Relaxed structures from a DFT study of the 180° domain wall on (10-10) in wurtzite Al0.833B0.167N

They can include metastable forms and reference structures, such as a clean host or a free molecule. Learned potentials proposed many of the starting structures, and made any amorphous part.

The alloy with the wall at one place (Al90B18N108), relaxed in r2SCAN+rVV10:
216
Lattice="9.6793 0 -0.0141 0 9.0659 0.0063 -0.035 1.529 23.5737" pbc="T T T"
N 2.536 5.221 0.735
N 7.407 5.201 0.728
Al 9.294 5.244 0.83
Al 9.293 2.118 0.926
N 2.69 2.174 0.929
Al 4.607 2.166 0.923
Al 4.452 5.236 0.898
N 2.733 8.279 0.941
Al 4.601 8.259 0.916
B 9.247 8.309 0.939
N 7.382 2.032 0.999
N 7.569 8.436 1.075
N 0.099 6.912 1.615
N 0.188 0.51 1.669
N 0.181 3.702 1.743
Al 2.063 3.692 1.748
Al 2 6.768 1.65
Al 6.952 6.756 1.713
Al 2.055 0.68 1.781
N 5.303 0.659 1.802
B 6.913 0.735 1.813
N 5.041 3.727 1.779
Al 6.9 3.67 1.767
N 5.097 6.734 1.777
Al 9.31 0.674 3.446
N 7.391 0.829 3.431
N 2.609 6.7 3.433
Al 9.319 6.768 3.44
Al 9.341 3.645 3.513
Al 4.482 6.74 3.542
N 7.449 6.714 3.503
Al 4.546 0.703 3.563
N 2.64 0.838 3.594
N 2.593 3.549 3.608
N 7.444 3.53 3.604
Al 4.49 3.648 3.552
N 0.438 2.145 4.316
B 6.875 2.171 4.315
N 0.192 5.224 4.327
B 2.064 2.168 4.35
N 5.291 2.18 4.382
Al 2.057 5.202 4.397
N 5.033 5.201 4.389
Al 6.91 5.169 4.41
Al 2.137 8.241 4.406
N 0.258 8.251 4.357
Al 6.866 8.287 4.374
N 4.954 8.251 4.605
N 7.437 2.115 5.912
N 2.617 2.171 5.894
Al 9.363 2.133 6.024
Al 4.506 2.123 6.082
Al 9.391 5.246 6.111
Al 4.438 5.28 6.133
N 7.55 8.241 6.088
Al 9.407 8.231 6.103
N 7.505 5.249 6.184
N 2.559 5.369 6.216
N 2.757 8.044 6.202
B 4.405 8.159 6.192
N 0.201 3.662 6.944
Al 2.067 3.682 6.931
N 5.035 3.696 6.943
Al 6.912 3.652 6.925
N 5.018 6.89 6.877
N 4.913 0.514 7.048
Al 2.189 0.623 6.959
Al 6.83 0.609 6.984
N 0.294 0.674 7.014
N 0.448 6.747 6.984
B 2.089 6.724 6.99
Al 6.872 6.8 6.984
N 2.616 6.715 8.551
N 2.887 0.626 8.713
B 4.48 0.608 8.674
Al 9.312 0.626 8.748
N 7.444 3.619 8.74
Al 9.315 3.628 8.699
N 2.638 3.653 8.714
Al 4.499 3.65 8.711
Al 4.493 6.788 8.657
Al 9.323 6.784 8.697
N 7.409 6.918 8.793
N 7.433 9.542 8.826
N 4.958 1.972 9.437
N 5.133 8.381 9.442
N 0.1 5.204 9.521
Al 2.022 5.213 9.487
N 5.078 5.228 9.532
B 6.827 8.223 9.534
N 0.275 2.142 9.589
Al 2.199 2.099 9.616
Al 6.849 2.061 9.595
Al 6.991 5.269 9.597
N 0.302 8.223 9.589
Al 2.157 8.232 9.581
N 2.082 5.242 11.348
N 7.002 8.073 11.262
Al 5.098 8.237 11.322
Al 0.329 2.142 11.43
Al 4.961 2.114 11.359
Al 0.167 5.224 11.372
Al 5.156 5.253 11.389
Al 0.264 8.245 11.416
N 2.254 2.024 11.527
N 6.878 2.138 11.451
N 7.076 5.365 11.501
N 2.195 8.376 11.513
N 4.547 3.717 12.195
N 9.394 3.672 12.246
N 4.518 6.737 12.208
B 7.578 6.747 12.178
N 9.195 6.74 12.204
Al 7.495 9.615 12.244
N 9.322 9.74 12.225
Al 2.693 3.731 12.26
Al 7.513 3.69 12.291
Al 2.69 6.729 12.277
B 2.737 9.705 12.274
N 4.36 9.687 12.263
N 7.052 6.85 13.8
N 2.158 9.731 13.812
Al 0.315 3.736 14.025
Al 5.05 3.727 14.002
Al 0.194 6.699 13.986
Al 5.134 6.756 13.955
Al 0.255 9.726 13.967
Al 5.085 9.672 14.008
N 6.924 3.677 14.076
N 2.207 3.881 14.085
N 2.107 6.561 14.058
N 6.981 9.521 14.093
Al 2.698 2.203 14.824
B 2.697 5.253 14.848
Al 7.506 5.295 14.83
B 7.563 8.141 14.798
Al 2.639 8.194 14.837
N 9.184 8.228 14.785
Al 7.534 2.08 14.913
N 4.571 2.169 14.864
N 9.407 2.194 14.871
N 9.334 5.199 14.879
N 4.372 5.264 14.86
N 4.484 8.19 14.908
N 7.087 7.933 16.339
N 2.17 5.276 16.401
N 2.103 2.189 16.595
Al 5.141 2.183 16.628
Al 0.269 5.273 16.621
Al 5.081 5.293 16.624
N 6.983 5.346 16.636
Al 5.27 8.198 16.598
N 1.92 8.279 16.563
Al 9.646 8.275 16.576
Al 0.253 2.247 16.661
N 7.065 2.104 16.768
B 7.518 6.736 17.276
N 4.523 3.727 17.447
Al 2.645 3.761 17.419
Al 2.693 6.791 17.408
Al 2.685 9.722 17.442
N 4.549 9.712 17.42
Al 7.588 3.812 17.533
N 9.121 6.731 17.461
N 9.152 9.843 17.511
N 4.566 6.781 17.638
N 9.479 3.768 17.666
B 7.681 10.115 17.674
N 6.828 6.794 18.965
N 7.051 9.85 19.03
N 2.046 6.776 19.136
B 5.166 6.779 19.103
Al 5.137 9.764 19.142
B 0.319 3.789 19.228
N 1.96 3.802 19.209
Al 5.098 3.808 19.19
N 6.933 3.79 19.246
Al 0.201 6.745 19.18
N 2.123 9.744 19.226
Al 0.258 9.815 19.236
N 4.513 2.24 20.024
Al 2.63 2.258 20.049
Al 7.611 2.304 20.049
N 9.485 2.404 20.008
N 9.426 5.108 19.98
Al 7.517 5.34 20.027
N 4.597 5.446 19.959
N 4.677 8.125 19.965
Al 7.48 8.244 19.995
Al 2.684 5.333 20.064
Al 2.745 8.197 20.082
N 9.349 8.292 20.103
N 2.126 2.244 21.839
Al 5.126 2.227 21.774
N 6.991 2.204 21.786
Al 0.269 5.268 21.806
Al 5.116 5.361 21.782
Al 5.145 8.196 21.805
Al 0.262 2.259 21.883
N 2.162 5.441 21.905
N 6.996 5.465 21.884
N 2.162 8.102 21.915
N 7.017 8.12 21.913
Al 0.26 8.261 21.907
N 4.619 3.78 22.622
N 9.177 6.745 22.567
N 4.325 6.776 22.633
B 7.588 6.763 22.621
N 4.606 9.759 22.623
Al 2.705 3.809 22.668
Al 7.443 3.785 22.685
N 9.348 3.78 22.679
B 2.731 6.767 22.658
Al 2.696 9.747 22.675
Al 7.522 9.769 22.758
N 9.409 9.797 22.861

The alloy with the wall at one place (Al90B18N108), relaxed in r2SCAN+rVV10:
216
Lattice="9.6793 0 0 0 9.066 0 -0.0693 1.5453 23.5726" pbc="T T T"
N 2.536 5.223 0.736
N 7.404 5.203 0.724
Al 9.291 5.246 0.838
Al 9.291 2.119 0.934
N 2.688 2.176 0.93
Al 4.605 2.169 0.929
Al 4.45 5.238 0.904
N 2.732 8.28 0.942
Al 4.599 8.259 0.922
B 9.246 8.31 0.948
N 7.378 2.034 0.997
N 7.566 8.437 1.073
N 0.097 6.912 1.607
N 0.185 0.513 1.66
N 0.179 3.705 1.731
Al 2.061 3.694 1.748
Al 1.998 6.769 1.653
Al 6.947 6.758 1.711
Al 2.051 0.681 1.78
N 5.299 0.661 1.807
B 6.908 0.738 1.814
N 5.035 3.729 1.79
Al 6.894 3.671 1.762
N 5.092 6.734 1.786
Al 9.305 0.679 3.45
N 7.383 0.833 3.431
N 2.603 6.702 3.438
Al 9.314 6.767 3.443
Al 9.333 3.65 3.511
N 7.442 6.717 3.502
Al 4.537 0.704 3.572
N 2.631 0.84 3.594
N 7.433 3.535 3.599
N 2.587 3.553 3.611
Al 4.484 3.651 3.568
Al 4.475 6.743 3.555
N 0.429 2.154 4.298
B 2.054 2.171 4.34
B 6.857 2.176 4.311
N 0.188 5.222 4.312
N 0.252 8.252 4.331
N 5.278 2.179 4.395
Al 2.053 5.205 4.402
N 5.018 5.206 4.413
Al 6.891 5.172 4.4
Al 2.133 8.242 4.411
Al 6.846 8.29 4.368
N 4.943 8.253 4.617
N 7.42 2.13 5.904
N 2.616 2.166 5.889
Al 9.327 2.159 6.011
Al 4.5 2.106 6.113
Al 9.366 5.237 6.104
N 7.53 8.244 6.084
Al 9.363 8.236 6.077
N 7.498 5.247 6.167
Al 4.431 5.296 6.174
N 2.562 5.383 6.233
N 2.755 8.048 6.228
B 4.405 8.161 6.253
Al 2.13 0.632 6.92
N 0.216 0.684 6.911
N 0.19 3.67 6.916
Al 2.092 3.684 6.906
N 5 3.693 6.942
Al 6.922 3.661 6.907
N 0.425 6.753 6.876
N 5.022 6.894 6.915
Al 6.84 0.62 6.971
B 2.05 6.735 6.959
Al 6.912 6.795 6.971
N 4.926 0.506 7.084
N 2.213 6.747 8.616
Al 0.221 0.653 8.749
Al 0.299 6.75 8.72
N 2.088 0.658 8.764
N 2.207 3.622 8.776
Al 5.129 3.626 8.774
Al 0.277 3.653 8.763
N 7.021 3.667 8.794
Al 5.123 6.821 8.769
B 5.212 9.62 8.817
N 7.042 6.875 8.855
N 6.879 9.539 8.897
N 4.672 1.952 9.505
Al 2.732 5.215 9.549
Al 2.784 2.08 9.63
N 9.362 2.156 9.647
N 4.611 5.222 9.594
N 9.418 5.215 9.57
Al 7.565 5.266 9.648
B 7.553 8.151 9.639
N 9.177 8.218 9.585
Al 2.75 8.268 9.594
N 4.606 8.398 9.556
Al 7.494 2.09 9.682
N 2.117 5.234 11.319
N 7.077 8.061 11.279
Al 0.222 8.236 11.346
Al 5.166 8.237 11.334
Al 0.346 2.135 11.388
Al 5.075 2.106 11.369
Al 0.243 5.218 11.354
Al 5.194 5.248 11.374
N 2.151 8.354 11.431
N 2.253 2.022 11.477
N 6.939 2.127 11.468
N 7.08 5.356 11.496
N 4.583 3.702 12.194
N 4.543 6.741 12.205
B 7.61 6.74 12.199
N 9.231 6.721 12.22
B 2.735 9.714 12.243
N 9.364 9.732 12.24
Al 2.718 3.717 12.254
Al 7.554 3.695 12.312
N 9.442 3.673 12.258
Al 2.7 6.737 12.261
Al 7.542 9.61 12.285
N 4.385 9.688 12.262
N 7.076 6.842 13.804
N 2.184 9.725 13.786
Al 0.343 3.732 14.023
Al 5.073 3.722 14.002
N 2.131 6.559 14.046
Al 0.217 6.696 13.981
Al 5.152 6.75 13.954
Al 0.284 9.719 13.959
Al 5.096 9.669 14.012
N 6.949 3.675 14.086
N 2.235 3.875 14.078
N 6.998 9.516 14.107
Al 2.721 2.198 14.818
B 2.724 5.249 14.842
Al 7.531 5.292 14.838
B 7.584 8.137 14.808
Al 2.661 8.19 14.828
N 9.205 8.224 14.799
Al 7.558 2.077 14.921
N 4.592 2.167 14.868
N 9.431 2.187 14.882
N 9.358 5.195 14.892
N 4.393 5.26 14.858
N 4.504 8.183 14.91
N 7.106 7.93 16.342
N 2.19 5.274 16.395
N 2.121 2.185 16.588
Al 5.158 2.181 16.631
Al 0.288 5.27 16.621
Al 5.098 5.29 16.625
N 7 5.344 16.639
Al 5.287 8.195 16.601
Al -0.015 8.273 16.589
N 1.939 8.278 16.555
Al 0.271 2.243 16.658
N 7.082 2.103 16.771
B 7.535 6.734 17.28
N 4.539 3.725 17.447
Al 2.661 3.759 17.416
Al 2.709 6.789 17.404
Al 2.701 9.72 17.441
N 4.565 9.709 17.421
Al 7.604 3.81 17.535
N 9.138 6.728 17.474
N 9.168 9.84 17.524
N 4.581 6.778 17.638
N 9.495 3.765 17.677
B 7.697 10.112 17.675
N 6.841 6.792 18.965
N 7.063 9.847 19.03
N 2.058 6.775 19.131
B 5.178 6.777 19.105
Al 5.148 9.762 19.144
B 0.331 3.787 19.226
N 1.972 3.8 19.205
Al 5.109 3.806 19.192
N 6.944 3.789 19.246
Al 0.212 6.743 19.18
N 2.134 9.743 19.223
Al 0.269 9.813 19.236
N 4.522 2.238 20.025
Al 2.639 2.256 20.049
Al 7.621 2.302 20.05
N 9.495 2.402 20.02
N 9.436 5.106 19.992
Al 7.527 5.339 20.028
N 4.606 5.444 19.959
N 4.686 8.123 19.965
Al 7.49 8.242 19.996
Al 2.692 5.331 20.063
Al 2.754 8.196 20.082
N 9.359 8.29 20.116
N 2.131 2.244 21.838
Al 5.13 2.227 21.777
N 6.994 2.203 21.784
Al 0.274 5.267 21.805
Al 5.119 5.361 21.784
Al 5.149 8.195 21.808
Al 0.267 2.258 21.882
N 2.167 5.441 21.903
N 6.999 5.465 21.882
N 2.167 8.102 21.914
N 7.021 8.12 21.91
Al 0.264 8.261 21.907
N 4.622 3.78 22.627
N 9.179 6.745 22.577
N 4.329 6.776 22.636
B 7.59 6.763 22.617
N 4.609 9.758 22.628
Al 2.708 3.809 22.669
Al 7.444 3.785 22.683
N 9.348 3.779 22.688
B 2.734 6.767 22.659
Al 2.7 9.746 22.677
Al 7.524 9.769 22.757
N 9.41 9.797 22.871

The alloy with the wall at one place (Al90B18N108), relaxed in r2SCAN+rVV10:
216
Lattice="9.6793 0 0 0 9.066 0 -0.0693 1.5453 23.5726" pbc="T T T"
N 2.539 5.227 0.734
N 7.41 5.207 0.728
Al 9.296 5.25 0.844
Al 9.296 2.123 0.94
N 2.692 2.18 0.927
Al 4.61 2.172 0.923
Al 4.454 5.242 0.899
N 2.736 8.285 0.941
Al 4.604 8.264 0.917
N 7.384 2.038 0.999
B 9.25 8.315 0.954
N 7.571 8.442 1.075
Al 2.001 6.774 1.65
N 0.101 6.918 1.615
N 0.189 0.516 1.671
N 0.182 3.708 1.743
Al 2.064 3.698 1.747
Al 6.952 6.762 1.712
Al 2.056 0.687 1.78
N 5.304 0.665 1.803
B 6.914 0.741 1.814
N 5.042 3.733 1.781
Al 6.901 3.675 1.766
N 5.097 6.74 1.779
N 7.388 0.835 3.433
N 2.605 6.706 3.433
Al 9.307 0.681 3.461
Al 9.336 3.651 3.525
Al 4.477 6.746 3.543
N 7.444 6.721 3.503
Al 9.314 6.774 3.451
Al 4.541 0.71 3.561
N 2.635 0.845 3.594
N 7.44 3.536 3.605
N 2.589 3.556 3.607
Al 4.486 3.654 3.552
N 0.431 2.153 4.317
B 6.869 2.178 4.317
N 0.186 5.23 4.324
B 2.057 2.175 4.351
N 5.285 2.185 4.383
Al 2.052 5.208 4.398
N 5.025 5.207 4.392
Al 6.901 5.175 4.408
Al 2.13 8.248 4.405
N 0.251 8.255 4.356
Al 6.861 8.294 4.375
N 4.947 8.259 4.607
N 7.427 2.123 5.917
N 2.606 2.18 5.892
Al 9.352 2.143 6.039
Al 4.494 2.126 6.081
Al 4.427 5.283 6.136
Al 9.375 5.254 6.116
N 7.539 8.249 6.091
Al 9.397 8.235 6.115
N 7.491 5.255 6.18
N 2.549 5.374 6.219
N 2.747 8.051 6.199
B 4.389 8.161 6.188
N 0.183 3.678 6.947
Al 2.052 3.689 6.935
N 5.021 3.694 6.942
Al 6.9 3.662 6.933
N 5.005 6.9 6.873
Al 2.187 0.63 6.958
Al 6.814 0.616 6.988
N 0.289 0.679 7.003
N 0.431 6.747 6.984
B 2.077 6.729 6.997
Al 6.86 6.805 6.984
N 4.899 0.525 7.067
N 2.586 6.731 8.548
Al 4.47 6.813 8.645
N 2.861 0.641 8.719
B 4.471 0.616 8.698
Al 9.29 0.632 8.732
N 2.607 3.644 8.719
Al 4.475 3.634 8.702
Al 9.299 3.667 8.717
Al 9.321 6.768 8.71
N 7.417 3.65 8.751
N 7.385 6.911 8.791
N 7.406 9.552 8.817
N 4.961 1.98 9.492
Al 2.026 5.22 9.519
N 5.031 5.232 9.505
B 6.816 8.236 9.544
N 5.132 8.376 9.495
Al 2.095 2.103 9.622
Al 6.841 2.077 9.632
N 0.221 2.153 9.579
N 0.135 5.215 9.595
Al 6.889 5.284 9.617
N 0.26 8.233 9.603
Al 2.101 8.244 9.592
N 7.348 8.076 11.231
Al 4.417 2.086 11.346
Al 4.51 5.234 11.284
N 2.653 5.254 11.281
Al 9.264 8.191 11.32
Al 4.522 8.297 11.311
N 7.489 2.158 11.397
Al 9.362 2.184 11.351
Al 9.26 5.253 11.39
N 2.62 8.38 11.439
N 2.537 2.011 11.475
N 7.371 5.379 11.46
N 4.974 3.671 12.138
N 5.192 6.746 12.097
B 6.807 6.774 12.108
N 0.316 9.707 12.124
N 0.21 3.722 12.213
Al 2.123 3.721 12.211
Al 6.88 3.717 12.232
N 0.225 6.739 12.208
Al 2.086 6.749 12.22
Al 6.945 9.63 12.229
B 1.972 9.723 12.187
N 5.101 9.739 12.244
N 7.06 6.862 13.826
N 2.158 9.728 13.808
Al 5.006 3.727 14.019
Al 0.252 6.702 14.039
Al 5.152 6.756 13.966
Al 0.257 9.723 13.969
Al 0.335 3.749 14.054
N 6.922 3.685 14.098
N 2.263 3.886 14.094
N 2.192 6.557 14.09
N 7.076 9.535 14.142
Al 5.152 9.688 14.07
Al 2.712 2.196 14.804
B 2.748 5.266 14.85
Al 7.523 5.305 14.813
Al 2.679 8.207 14.817
B 7.603 8.16 14.812
N 9.212 8.226 14.802
Al 7.57 2.11 14.915
N 4.577 2.167 14.881
N 9.428 2.205 14.873
N 9.351 5.205 14.903
N 4.393 5.276 14.86
N 4.518 8.199 14.903
N 2.193 5.278 16.409
N 7.118 7.95 16.357
N 2.121 2.19 16.585
Al 5.165 2.192 16.637
Al 0.293 5.276 16.634
Al 5.112 5.3 16.627
N 7.01 5.358 16.634
Al 5.297 8.201 16.608
Al 0.001 8.283 16.595
N 1.953 8.286 16.552
Al 0.274 2.251 16.658
N 7.088 2.115 16.77
B 7.543 6.745 17.278
N 4.544 3.736 17.447
Al 2.665 3.762 17.416
Al 2.714 6.796 17.405
Al 2.706 9.728 17.439
N 4.571 9.717 17.42
Al 7.607 3.821 17.533
N 9.147 6.738 17.477
N 9.175 9.848 17.522
N 4.588 6.785 17.637
N 9.497 3.77 17.68
B 7.699 10.113 17.667
N 6.846 6.798 18.97
N 7.069 9.853 19.028
N 2.064 6.783 19.134
B 5.184 6.784 19.106
Al 5.155 9.768 19.144
B 0.335 3.792 19.229
N 1.977 3.805 19.207
Al 5.114 3.814 19.192
N 6.949 3.797 19.246
Al 0.219 6.751 19.184
N 2.14 9.75 19.222
Al 0.274 9.821 19.235
N 4.528 2.245 20.023
Al 2.644 2.262 20.049
Al 7.625 2.308 20.047
N 9.499 2.409 20.022
N 9.441 5.113 19.994
Al 7.532 5.345 20.03
N 4.611 5.452 19.959
N 4.692 8.13 19.966
Al 7.495 8.249 19.997
Al 2.697 5.338 20.062
Al 2.76 8.204 20.082
N 9.364 8.298 20.118
N 2.136 2.249 21.837
Al 5.136 2.232 21.775
N 7.001 2.209 21.784
Al 0.279 5.273 21.808
Al 5.125 5.366 21.783
Al 5.155 8.201 21.807
Al 0.272 2.264 21.883
N 2.172 5.447 21.903
N 7.006 5.47 21.885
N 2.171 8.108 21.914
N 7.027 8.126 21.913
Al 0.269 8.267 21.909
N 4.627 3.785 22.623
N 4.333 6.782 22.634
B 7.596 6.769 22.621
N 9.185 6.75 22.582
N 4.614 9.765 22.625
Al 2.712 3.814 22.667
Al 7.451 3.79 22.684
N 9.356 3.785 22.694
B 2.738 6.773 22.656
Al 2.704 9.752 22.675
Al 7.53 9.775 22.758
N 9.416 9.803 22.876

The alloy with the wall at one place (Al90B18N108), relaxed in r2SCAN+rVV10:
216
Lattice="9.6793 0 0 0 9.066 0 -0.0693 1.5453 23.5726" pbc="T T T"
N 2.531 5.23 0.746
N 7.411 5.207 0.754
Al 9.297 2.125 0.948
N 2.683 2.182 0.937
Al 4.601 2.171 0.933
Al 4.445 5.244 0.909
Al 9.295 5.253 0.854
N 2.728 8.288 0.949
Al 4.595 8.269 0.926
N 7.385 2.034 1.019
B 9.247 8.319 0.964
N 7.569 8.448 1.094
N 0.097 6.922 1.622
N 0.186 0.518 1.678
N 0.179 3.709 1.75
Al 1.995 6.778 1.656
Al 6.946 6.766 1.719
Al 2.05 0.689 1.787
N 5.299 0.666 1.814
B 6.913 0.743 1.828
Al 2.058 3.7 1.754
N 5.036 3.733 1.786
Al 6.895 3.674 1.775
N 5.091 6.743 1.785
N 7.383 0.837 3.444
N 2.6 6.708 3.438
Al 9.301 0.683 3.464
Al 9.329 3.653 3.528
Al 4.471 6.749 3.546
N 7.438 6.723 3.51
Al 9.307 6.777 3.454
Al 4.535 0.712 3.567
N 2.63 0.847 3.6
N 7.434 3.537 3.612
N 2.584 3.558 3.613
Al 4.48 3.655 3.556
N 0.425 2.155 4.318
B 6.863 2.178 4.322
N 0.18 5.232 4.324
B 2.051 2.177 4.354
N 5.278 2.186 4.388
Al 2.045 5.21 4.398
N 5.019 5.209 4.393
Al 6.895 5.176 4.409
Al 2.124 8.25 4.406
N 0.246 8.257 4.356
Al 6.854 8.295 4.378
N 4.94 8.261 4.612
N 7.419 2.124 5.92
N 2.599 2.182 5.894
Al 9.344 2.144 6.034
Al 4.486 2.129 6.082
Al 4.418 5.286 6.133
Al 9.368 5.256 6.115
N 7.532 8.249 6.091
Al 9.389 8.236 6.11
N 7.485 5.257 6.179
N 2.541 5.377 6.22
N 2.74 8.052 6.2
B 4.381 8.161 6.186
N 0.175 3.677 6.942
Al 2.043 3.692 6.931
N 5.014 3.699 6.94
Al 6.893 3.664 6.928
N 4.997 6.9 6.872
Al 2.181 0.632 6.956
Al 6.804 0.616 6.984
N 0.285 0.681 6.994
B 2.069 6.731 6.995
N 0.425 6.752 6.98
Al 6.853 6.806 6.981
N 4.89 0.527 7.067
N 2.576 6.733 8.546
Al 4.459 6.814 8.64
N 2.854 0.644 8.719
B 4.461 0.615 8.691
Al 9.279 0.634 8.715
N 2.597 3.645 8.715
Al 4.464 3.639 8.695
N 7.408 3.653 8.745
Al 9.289 3.664 8.707
Al 9.312 6.774 8.7
N 7.378 6.909 8.785
N 7.399 9.552 8.805
N 4.955 1.989 9.481
Al 2.023 5.221 9.519
N 5.011 5.234 9.515
N 5.121 8.373 9.488
N 0.213 2.146 9.571
Al 2.086 2.106 9.618
Al 6.836 2.075 9.616
N 0.132 5.216 9.568
Al 6.871 5.285 9.606
N 0.254 8.244 9.594
Al 2.096 8.245 9.589
B 6.816 8.233 9.551
N 7.325 8.089 11.199
Al 4.406 2.11 11.319
Al 9.365 2.159 11.341
N 2.627 5.25 11.29
Al 4.499 5.235 11.299
Al 9.24 5.25 11.338
Al 9.269 8.221 11.305
Al 4.517 8.279 11.294
N 7.475 2.144 11.377
N 7.343 5.373 11.443
N 2.606 8.368 11.434
N 2.521 2.03 11.47
B 6.792 6.762 12.121
N 0.176 3.723 12.186
Al 2.041 3.728 12.232
N 4.973 3.672 12.191
Al 6.854 3.702 12.228
N 0.196 6.734 12.184
Al 2.036 6.747 12.238
N 5.179 6.746 12.16
Al 6.872 9.633 12.208
N 0.357 9.713 12.208
B 2.016 9.725 12.211
N 5.06 9.746 12.218
N 7.329 6.865 13.719
N 2.567 9.734 13.777
Al 4.5 6.718 13.95
Al 9.235 6.752 13.898
Al 9.293 9.703 13.939
Al 4.422 3.74 14.014
N 7.47 3.682 13.992
Al 9.33 3.724 13.957
N 2.595 6.571 14.039
N 7.413 9.522 14.011
Al 4.475 9.734 13.953
N 2.53 3.889 14.063
Al 6.898 5.291 14.7
B 6.844 8.121 14.664
Al 6.974 2.084 14.848
N 0.121 2.183 14.834
Al 2.027 2.207 14.759
N 5.054 2.197 14.836
N 5.067 5.235 14.842
N 0.305 5.251 14.759
B 1.99 5.258 14.789
N 0.165 8.213 14.765
Al 2.007 8.202 14.776
N 5.195 8.226 14.77
N 7.231 7.905 16.221
N 2.208 5.29 16.405
N 2.162 2.2 16.618
Al 0.332 5.262 16.614
N 7.168 5.346 16.583
Al 5.402 8.194 16.64
Al 0.025 8.311 16.581
N 2.03 8.289 16.621
Al 5.155 2.204 16.672
Al 0.277 2.252 16.685
Al 5.205 5.314 16.687
N 7.112 2.123 16.778
B 7.749 6.699 16.907
Al 2.691 3.783 17.408
N 9.184 6.739 17.411
Al 2.774 6.796 17.404
Al 2.753 9.733 17.449
N 4.616 9.703 17.416
N 4.573 3.761 17.459
Al 7.654 3.82 17.547
N 9.178 9.85 17.527
N 4.652 6.791 17.645
N 9.519 3.775 17.674
B 7.723 10.164 17.702
N 7.08 9.858 19.036
N 2.063 6.777 19.122
B 0.351 3.797 19.238
N 1.982 3.811 19.206
Al 5.118 3.827 19.221
N 6.956 3.808 19.247
Al 0.211 6.747 19.166
B 5.219 6.792 19.217
N 6.759 6.797 19.241
Al 0.285 9.82 19.245
N 2.146 9.76 19.226
Al 5.158 9.762 19.164
N 4.531 2.248 20.026
N 9.5 2.414 20.023
N 9.439 5.119 19.993
N 4.578 5.44 19.996
N 4.651 8.152 19.998
Al 2.647 2.269 20.055
Al 7.624 2.32 20.063
Al 2.682 5.341 20.078
Al 7.516 5.352 20.087
Al 2.74 8.205 20.089
Al 7.493 8.247 20.058
N 9.367 8.292 20.116
Al 5.128 2.234 21.785
N 6.994 2.212 21.795
N 2.131 2.253 21.841
Al 0.269 5.278 21.817
Al 5.117 5.365 21.809
Al 5.146 8.208 21.827
Al 0.27 2.266 21.89
N 2.157 5.45 21.917
N 6.995 5.452 21.948
N 2.157 8.109 21.925
Al 0.26 8.266 21.918
N 7.018 8.144 21.973
N 4.613 3.781 22.637
N 4.322 6.785 22.647
N 9.174 6.752 22.594
N 4.601 9.773 22.637
Al 2.703 3.817 22.676
Al 7.445 3.784 22.711
N 9.352 3.784 22.701
B 2.728 6.775 22.666
B 7.582 6.767 22.658
Al 2.695 9.755 22.681
Al 7.525 9.784 22.782
N 9.412 9.809 22.882
